Relaxed structures: P42/mnm ZnF2(100) on I41/amd NbBO4(110)

5 cells of ZnF2(100) on 3 of NbBO4(110), with [011] along [001]; the film is strained by +1.5% and −2.9% in the plane and +1.1% along its normal. The learned potential PET-MAD placed the film on the substrate, for up to three pairs of terminations. DFT then relaxed up to 6 Å on each side of the interface, with the rest of the substrate held and the rest of the film rigid, and the same atoms of each slab alone.

The strained slab of P42/mnm ZnF2(100) alone (80 F and 40 Zn atoms), relaxed in r2SCAN+rVV10:
120
Lattice="2.9009 4.6517 0 -12.6395 4.6517 0 0 0 32" pbc="T T F"
F 0.863 2.146 6.731
F -4.774 3.076 6.73
F -10.408 4.007 6.731
F -0.505 4.937 6.731
F -6.141 5.867 6.73
Zn -3.545 1.933 7.702
Zn 0.723 3.793 7.703
Zn -4.912 4.724 7.702
Zn -10.549 5.654 7.703
Zn -6.28 7.514 7.703
F -1.847 0.988 8.537
F -3.213 3.779 8.537
F -8.851 4.708 8.538
F -4.581 6.57 8.538
F -10.218 7.5 8.538
F -0.462 3.3 9.225
F -6.097 4.231 9.224
F -11.734 5.161 9.225
F -1.829 6.092 9.224
F -7.465 7.022 9.224
Zn -0.686 1.482 10.084
Zn -6.322 2.413 10.084
Zn -2.054 4.273 10.084
Zn -7.69 5.203 10.084
Zn -9.057 7.995 10.084
F -2.244 2.472 10.973
F -7.88 3.402 10.972
F 2.025 4.332 10.973
F -3.611 5.263 10.973
F -9.248 6.193 10.972
F 0.577 2.01 11.553
F -5.059 2.941 11.553
F -0.79 4.801 11.553
F -6.426 5.732 11.553
F -7.794 8.523 11.553
Zn -3.508 1.945 12.447
Zn 0.76 3.806 12.447
Zn -4.876 4.736 12.447
Zn -10.512 5.666 12.447
Zn -6.243 7.527 12.447
F -1.982 0.936 13.374
F -3.349 3.727 13.374
F -8.985 4.657 13.374
F -4.717 6.518 13.374
F -10.353 7.448 13.374
F -0.53 3.263 13.888
F -6.166 4.193 13.888
F -11.802 5.124 13.888
F -1.898 6.054 13.888
F -7.534 6.984 13.888
Zn -0.69 1.48 14.815
Zn -6.326 2.41 14.815
Zn -2.058 4.271 14.815
Zn -7.694 5.202 14.815
Zn -9.061 7.993 14.815
F -2.216 2.489 15.743
F -7.852 3.42 15.743
F 2.052 4.35 15.743
F -3.584 5.28 15.743
F -9.22 6.211 15.743
F 0.601 2.023 16.256
F -5.035 2.953 16.256
F -0.767 4.814 16.256
F -6.403 5.745 16.256
F -7.77 8.536 16.256
Zn -3.508 1.945 17.183
Zn 0.76 3.806 17.183
Zn -4.876 4.736 17.183
Zn -10.512 5.666 17.183
Zn -6.243 7.527 17.183
F -1.982 0.936 18.111
F -3.349 3.727 18.111
F -8.985 4.657 18.111
F -4.717 6.518 18.111
F -10.353 7.448 18.111
F -0.53 3.263 18.625
F -6.166 4.193 18.625
F -11.802 5.124 18.625
F -1.898 6.054 18.625
F -7.534 6.984 18.625
Zn -0.69 1.48 19.552
Zn -6.326 2.41 19.552
Zn -2.058 4.271 19.552
Zn -7.694 5.202 19.552
Zn -9.061 7.993 19.552
F -2.238 2.477 20.451
F -7.874 3.407 20.451
F 2.031 4.337 20.451
F -3.605 5.268 20.451
F -9.241 6.198 20.451
F 0.577 2.008 21.028
F -5.059 2.938 21.028
F -0.791 4.799 21.028
F -6.427 5.729 21.028
F -7.794 8.52 21.028
Zn -3.504 1.948 21.92
Zn 0.765 3.809 21.92
Zn -4.871 4.739 21.92
Zn -10.507 5.67 21.92
Zn -6.239 7.53 21.92
F -1.92 0.972 22.789
F -3.288 3.763 22.789
F -8.924 4.693 22.789
F -4.655 6.554 22.789
F -10.291 7.484 22.789
F -0.413 3.309 23.454
F -6.049 4.24 23.454
F -11.685 5.17 23.454
F -1.781 6.1 23.454
F -7.417 7.031 23.454
Zn -0.723 1.47 24.312
Zn -6.359 2.4 24.312
Zn -2.091 4.261 24.312
Zn -7.727 5.191 24.312
Zn -9.094 7.982 24.312
F -1.951 2.612 25.285
F -7.587 3.542 25.285
F 2.317 4.472 25.285
F -3.319 5.403 25.285
F -8.955 6.333 25.285
